Bi4O2S2TeSe (Cm)

This crystal was modelled from Sb2OSSe (C2/m; itself a constructed crystal) by replacing 50% of the Se by Te in an ordered pattern, then replacing Sb by Bi.

Method
r2SCAN+D3(BJ): meta-GGA DFT (our DFT code), gave the structure
HSE06+D3(BJ): hybrid DFT (our DFT code), relaxed for itself
rVV10: plane-wave DFT (our DFT code), relaxed for itself

Computing times, on virtual CPUs of a shared AMD EPYC server
Method | k-points | One run
r2SCAN+D3(BJ) (our DFT code) | 6×6×2 | 1.8 min on 1 CPU
rVV10 (our DFT code) | 6×6×2 | 72 s on 1 CPU
SCAN (VASP) | 6×6×2 | not given
HSE06+D3(BJ) (our DFT code) | 5×5×2 | 1.9 min on 2 CPUs
One run is the wall time to compute the 10-atom cell from scratch, at fixed geometry with those k-points, plus any analysis of its bands, orbitals and charges, which differs between methods. Semilocal runs correct the energies, forces and stresses of HSE06+D3(BJ) (our DFT code) for a coarse k-mesh, and a single run's time leaves them out.

Spin-orbit coupling is left out of the properties listed below, though the crystal holds Bi and Te. The formation energy's elemental references include the S8 molecule. HSE06+D3(BJ) (our DFT code): In tests on layered crystals, this functional made a layer's own lattice about 1% too small, and put the layers about 3% too close. The HSE06+D3(BJ) k-mesh is coarse, which can put its gap about 0.05 eV off.

Structure
The crystal is monoclinic (Cm). Its primitive cell in fractional coordinates:
a, b, c = 6.146, 6.146, 10.753 Å; α, β, γ = 103.34°, 103.34°, 39.76°
O 0.2364 0.2364 0.0707
O 0.7581 0.7581 0.9356
S 0.3358 0.3358 0.4011
S 0.6647 0.6647 0.5888
Te 0.4441 0.4441 0.8138
Se 0.5669 0.5669 0.1957
Bi 0.1131 0.1131 0.3863
Bi 0.8874 0.8874 0.6015
Bi 0.2034 0.2034 0.8671
Bi 0.79 0.79 0.1394

Properties
Property | r2SCAN+D3(BJ) | HSE06+D3(BJ) | rVV10
Band gap (eV) | 0.95 | 0.95 | 0.52
Formation energy (eV/atom) | −0.698 | −0.640 | −0.672
Volume per atom (Å³) | 25.18 | 23.49 | 26.09
Bulk modulus (GPa) | n/a | n/a | 29
Harmonic-mean electron mass (m_e) | 0.276 | 0.234 | 0.240

In r2SCAN+D3(BJ) the gap is indirect; the conduction edge is mainly Bi p. LMBJ in the program VASP has no result, as it failed a test of convergence.

Stability
At 0 K, r2SCAN+D3(BJ) finds no imaginary vibration at the zone centre.